Relaxed surfaces of RuFeZn2P4O14 (P-1)

Miller indices refer to the conventional cell with roughly a = 7.0 Å, b = 8.4 Å, c = 8.9 Å, alpha = 90.0°, beta = 113.1°, gamma = 90.0°. A slab's termination, or an adsorbate's site, needn't be the most stable one. Unless it was free, the lattice is the bulk crystal's, which may come from another functional.

A (1-10) slab (4 Fe, 56 O, 16 P, 4 Ru and 8 Zn atoms, net moment 24 μB), relaxed in RPBE with the first 57 atoms held:
88
Lattice="9.1446 0 0 2.7665 10.848 0 0 0 24.3135" pbc="T T F"
O 4.633 2.363 5.91
O 6.483 4.211 6.047
O 10.184 9.509 6.221
O 2.092 4.508 6.299
O 0.654 2.355 6.426
O 8.407 7.632 6.35
O 5.75 9.788 6.381
Ru 8.75 0.337 6.54
Zn 3.669 0.775 6.567
Fe 7.607 5.842 6.598
P 5.477 3.317 6.805
O 4.438 7.599 6.762
Zn 3.488 5.771 7.033
P 1.055 3.686 7.085
P 9.322 8.609 7.138
P 4.877 8.95 7.361
O 9.006 4.603 7.533
O 6.29 2.162 7.675
O 4.661 4.213 7.775
O 10.394 7.541 7.845
O 3.733 9.842 7.941
O 8.628 9.407 8.24
O 3.11 1.161 8.383
O 8.115 0.749 8.624
O 1.703 3.333 8.57
O 6.954 6.356 8.721
O 5.81 8.639 8.687
O 2.79 6.001 8.923
P 7.06 1.829 9.048
P 2.479 2.152 9.337
P 10.87 7.072 9.3
Zn 8.228 5.008 9.529
O 7.654 3.105 9.614
P 6.322 7.448 9.637
Ru 3.071 10.559 9.919
O 6.072 1.14 10.034
O 2.329 8.291 10.023
O 9.692 6.444 10.101
Zn 8.256 9.987 10.141
O 3.515 2.884 10.238
Fe 4.148 4.945 10.2
O 1.426 1.455 10.258
O 5.147 6.843 10.442
O 7.353 8.181 10.554
O 4.487 9.605 11.26
O 3.927 0.094 11.371
Fe 4.926 1.992 11.613
O 5.559 4.054 11.575
O 7.648 5.482 11.556
O 8.526 0.494 11.712
Zn 3.584 7.798 11.673
O 3.002 5.798 11.78
O 9.512 9.494 11.791
Ru 8.769 7.226 11.895
O 1.42 3.833 12.2
P 5.518 10.338 12.177
Zn 0.846 1.929 12.284
P 6.595 4.779 12.476
P 10.123 10.692 12.526
O 6.291 0.936 12.85
P 2.003 5.104 12.755
O 2.12 0.58 13.094
O 6.03 9.143 13.124
O 7.376 3.597 13.235
O 10.097 6.187 13.184
O 5.967 5.768 13.434
O 3.21 8.377 13.577
O 8.107 7.938 13.872
O 4.409 2.726 14.023
O 10.584 10.237 13.982
O 2.774 4.773 14.133
O 9.215 2.327 14.278
P 6.963 8.834 14.449
Zn 5.585 1.165 14.748
P 8.019 3.243 14.722
P 2.523 9.167 14.687
P 3.594 3.62 14.996
O 7.406 10.186 15.04
Fe 1.473 1.093 15.216
Zn 5.403 6.162 15.245
Ru 9.467 6.59 15.271
O 8.417 4.572 15.386
O 6.09 7.999 15.43
O 6.978 2.418 15.501
O 3.434 10.15 15.469
O 10.807 8.267 15.603
O 2.596 2.721 15.759
O 4.438 4.572 15.894

A (1-10) slab with H added as an adsorbate (4 Fe, 1 H, 56 O, 16 P, 4 Ru and 8 Zn atoms, net moment 21 μB), relaxed in RPBE with the first 57 atoms held:
89
Lattice="9.1446 0 0 2.7665 10.848 0 0 0 24.3135" pbc="T T F"
O 4.633 2.363 5.91
O 6.483 4.211 6.047
O 10.184 9.509 6.221
O 2.092 4.508 6.299
O 0.654 2.355 6.426
O 8.407 7.632 6.35
O 5.75 9.788 6.381
Ru 8.75 0.337 6.54
Zn 3.669 0.775 6.567
Fe 7.607 5.842 6.598
P 5.477 3.317 6.805
O 4.438 7.599 6.762
Zn 3.488 5.771 7.033
P 1.055 3.686 7.085
P 9.322 8.609 7.138
P 4.877 8.95 7.361
O 9.006 4.603 7.533
O 6.29 2.162 7.675
O 4.661 4.213 7.775
O 10.394 7.541 7.845
O 3.733 9.842 7.941
O 8.628 9.407 8.24
O 3.11 1.161 8.383
O 8.115 0.749 8.624
O 1.703 3.333 8.57
O 6.954 6.356 8.721
O 5.81 8.639 8.687
O 2.79 6.001 8.923
P 7.06 1.829 9.048
P 2.479 2.152 9.337
P 10.87 7.072 9.3
Zn 8.228 5.008 9.529
O 7.654 3.105 9.614
P 6.322 7.448 9.637
Ru 3.071 10.559 9.919
O 6.072 1.14 10.034
O 2.329 8.291 10.023
O 9.692 6.444 10.101
Zn 8.256 9.987 10.141
O 3.515 2.884 10.238
Fe 4.148 4.945 10.2
O 1.426 1.455 10.258
O 5.147 6.843 10.442
O 7.353 8.181 10.554
O 4.487 9.605 11.26
O 3.927 0.094 11.371
Fe 4.926 1.992 11.613
O 5.559 4.054 11.575
O 7.648 5.482 11.556
O 8.526 0.494 11.712
Zn 3.584 7.798 11.673
O 3.002 5.798 11.78
O 9.512 9.494 11.791
Ru 8.769 7.226 11.895
O 1.42 3.833 12.2
P 5.518 10.338 12.177
Zn 0.846 1.929 12.284
P 6.672 4.674 12.469
P 10.12 10.697 12.512
O 6.269 0.91 12.831
P 1.986 5.12 12.777
O 2.141 0.6 13.078
O 7.41 3.385 13.108
O 5.984 9.153 13.12
O 10.101 6.194 13.22
O 6.183 5.606 13.593
O 3.175 8.396 13.576
O 8.001 8.02 13.943
O 4.389 2.762 13.997
O 10.587 10.235 13.985
O 2.79 4.797 14.145
O 9.173 2.041 14.185
P 6.824 8.914 14.52
P 7.984 2.944 14.611
Ru 8.048 6.055 14.598
P 2.629 9.305 14.638
Zn 5.427 1.142 14.693
P 3.601 3.663 15
O 7.311 10.286 15.032
Fe 1.643 1.148 15.172
O 8.484 4.209 15.317
O 6.932 2.18 15.413
O 3.535 10.256 15.42
O 5.918 8.187 15.488
O 2.587 2.744 15.744
O 10.985 8.412 15.713
Zn 5.855 5.931 15.777
O 4.44 4.509 15.968
H 11 8.833 16.589

A (1-10) slab with H added as an adsorbate (4 Fe, 1 H, 56 O, 16 P, 4 Ru and 8 Zn atoms, net moment 23 μB), relaxed in RPBE with the first 57 atoms held:
89
Lattice="9.1446 0 0 2.7665 10.848 0 0 0 24.3135" pbc="T T F"
O 4.633 2.363 5.91
O 6.483 4.211 6.047
O 10.184 9.509 6.221
O 2.092 4.508 6.299
O 0.654 2.355 6.426
O 8.407 7.632 6.35
O 5.75 9.788 6.381
Ru 8.75 0.337 6.54
Zn 3.669 0.775 6.567
Fe 7.607 5.842 6.598
P 5.477 3.317 6.805
O 4.438 7.599 6.762
Zn 3.488 5.771 7.033
P 1.055 3.686 7.085
P 9.322 8.609 7.138
P 4.877 8.95 7.361
O 9.006 4.603 7.533
O 6.29 2.162 7.675
O 4.661 4.213 7.775
O 10.394 7.541 7.845
O 3.733 9.842 7.941
O 8.628 9.407 8.24
O 3.11 1.161 8.383
O 8.115 0.749 8.624
O 1.703 3.333 8.57
O 6.954 6.356 8.721
O 5.81 8.639 8.687
O 2.79 6.001 8.923
P 7.06 1.829 9.048
P 2.479 2.152 9.337
P 10.87 7.072 9.3
Zn 8.228 5.008 9.529
O 7.654 3.105 9.614
P 6.322 7.448 9.637
Ru 3.071 10.559 9.919
O 6.072 1.14 10.034
O 2.329 8.291 10.023
O 9.692 6.444 10.101
Zn 8.256 9.987 10.141
O 3.515 2.884 10.238
Fe 4.148 4.945 10.2
O 1.426 1.455 10.258
O 5.147 6.843 10.442
O 7.353 8.181 10.554
O 4.487 9.605 11.26
O 3.927 0.094 11.371
Fe 4.926 1.992 11.613
O 5.559 4.054 11.575
O 7.648 5.482 11.556
O 8.526 0.494 11.712
Zn 3.584 7.798 11.673
O 3.002 5.798 11.78
O 9.512 9.494 11.791
Ru 8.769 7.226 11.895
O 1.42 3.833 12.2
P 5.518 10.338 12.177
Zn 0.846 1.929 12.284
P 6.592 4.784 12.475
P 10.116 10.698 12.519
O 6.288 0.946 12.84
P 2.005 5.102 12.759
O 2.113 0.577 13.095
O 6.03 9.143 13.119
O 7.378 3.604 13.231
O 10.101 6.179 13.198
O 5.958 5.771 13.428
O 3.17 8.374 13.575
O 8.114 7.92 13.864
O 4.429 2.702 14.005
O 10.566 10.257 13.981
O 2.818 4.749 14.101
O 9.229 2.374 14.298
P 6.981 8.821 14.439
P 8.026 3.287 14.721
P 2.474 9.158 14.681
Zn 5.605 1.173 14.754
P 3.609 3.6 14.978
O 7.425 10.176 15.026
Fe 1.453 1.075 15.215
O 8.394 4.651 15.349
Zn 5.421 6.148 15.255
Ru 9.509 6.552 15.363
O 6.097 7.994 15.421
O 6.991 2.468 15.51
O 3.38 10.125 15.487
O 10.712 8.262 15.568
O 2.61 2.691 15.731
O 4.459 4.541 15.88
H 10.536 5.834 16.316
